Relaxed structures: Fddd InOF(100) on F-43m SiGe(110)

2 cells of InOF(100) on 4 of SiGe(110), with [011] along [1-1-2]; the film is strained by +2.9% and −2.0% in the plane and −0.5% along its normal. The learned potential PET-MAD placed the film on the substrate, for up to three pairs of terminations. DFT then relaxed up to 6 Å on each side of the interface, with the rest of the substrate held and the rest of the film rigid, and the same atoms of each slab alone.

The strained slab of Fddd InOF(100) alone (44 F, 44 In and 44 O atoms), relaxed in r2SCAN+rVV10:
132
Lattice="3.9106 5.5305 0 -11.7319 5.5305 0 0 0 34.56" pbc="T T F"
F -1.11 0.594 7.071
F -6.984 3.359 7.077
In 3.551 5.071 8.525
O -3.419 5.921 8.469
In -2.316 7.836 8.526
O -9.285 8.687 8.469
O -0.706 6.52 8.579
O -6.572 9.285 8.579
In -1.838 4.748 8.937
In -7.704 7.514 8.937
F -2.308 2.732 9.106
F -8.175 5.498 9.107
F 0.496 1.297 9.48
F -5.371 4.062 9.479
In -5.226 9.354 10.15
In 1.311 3.164 10.194
In -4.556 5.928 10.194
In 0.64 6.589 10.15
O -0.341 4.45 10.338
O 2.279 5.236 10.257
O -6.207 7.215 10.338
O -3.587 8.001 10.258
F -2.89 4.742 11.006
F -8.756 7.507 11.006
F -0.95 7.546 11.223
F -6.816 10.311 11.223
In -0.591 0.409 11.99
O -2.291 1.757 11.973
O 0.4 2.417 12.001
In -6.457 3.175 11.991
O -8.157 4.523 11.973
O -5.466 5.183 12.001
In -1.288 3.731 12.117
In -7.154 6.496 12.117
F 2.487 4.119 12.857
F -3.379 6.883 12.856
F -0.467 5.518 12.958
F -6.332 8.283 12.959
In -3.53 1.807 13.737
In 1.567 2.368 13.738
In -9.396 4.572 13.737
In -4.298 5.133 13.738
O -5.243 3.107 13.766
O -2.584 3.834 13.765
O -11.109 5.872 13.766
O -8.45 6.599 13.765
F -0.004 3.472 14.633
F -5.87 6.237 14.633
F 1.955 6.237 14.628
F -3.911 9.003 14.628
In -1.576 4.572 15.529
In 3.525 5.134 15.529
O -3.288 5.875 15.499
O -0.627 6.597 15.5
In -7.442 7.337 15.529
In -2.341 7.899 15.529
O -9.154 8.64 15.499
O -6.494 9.363 15.5
F 0.489 1.396 16.383
F -2.447 2.778 16.386
F -5.377 4.162 16.383
F -8.313 5.543 16.386
In 1.359 3.189 17.243
In -4.507 5.955 17.243
In 0.59 6.516 17.244
In -5.276 9.281 17.244
O -0.355 4.49 17.271
O 2.305 5.217 17.271
O -6.221 7.255 17.271
O -3.561 7.982 17.271
F -2.933 4.855 18.134
F -8.799 7.62 18.134
F -0.982 7.62 18.139
F -6.848 10.385 18.139
In -0.599 0.424 19.035
O -2.311 1.727 19.005
O 0.35 2.449 19.006
In -6.465 3.189 19.035
In -1.363 3.751 19.034
O -8.177 4.492 19.005
O -5.516 5.215 19.006
In -7.229 6.517 19.034
F 2.441 4.161 19.891
F -0.488 5.544 19.889
F -3.425 6.926 19.891
F -6.354 8.31 19.889
In -3.53 1.807 20.749
In 1.567 2.368 20.75
In -9.396 4.572 20.749
In -4.298 5.133 20.75
O -5.243 3.107 20.777
O -2.584 3.834 20.776
O -11.109 5.872 20.777
O -8.45 6.599 20.776
F 1.934 6.178 21.566
F -3.932 8.943 21.566
F -0.037 3.379 21.716
F -5.903 6.144 21.716
In 3.469 5.044 22.418
In -2.397 7.81 22.418
O -3.327 5.83 22.5
O -0.643 6.584 22.543
O -9.193 8.595 22.5
O -6.509 9.35 22.543
In -1.595 4.539 22.6
In -7.461 7.304 22.6
F -2.415 2.672 23.285
F -8.281 5.437 23.285
F 0.528 1.218 23.532
F -5.338 3.984 23.532
O 2.333 5.17 24.216
O -3.533 7.935 24.216
In 1.405 3.22 24.299
O -0.331 4.527 24.324
In -4.461 5.986 24.299
In 0.557 6.539 24.332
O -6.197 7.292 24.324
In -5.309 9.305 24.332
F -2.897 4.705 24.949
F -8.763 7.471 24.949
In -0.354 0.732 25.548
In -6.22 3.497 25.548
F -1.063 7.399 25.485
F -6.929 10.165 25.485
O -2.174 1.699 25.928
O -8.04 4.465 25.928
O 0.471 2.537 26.035
In -1.386 3.654 26.04
O -5.395 5.303 26.035
In -7.252 6.419 26.04
F -1.436 4.841 27.587
F -7.302 7.606 27.587
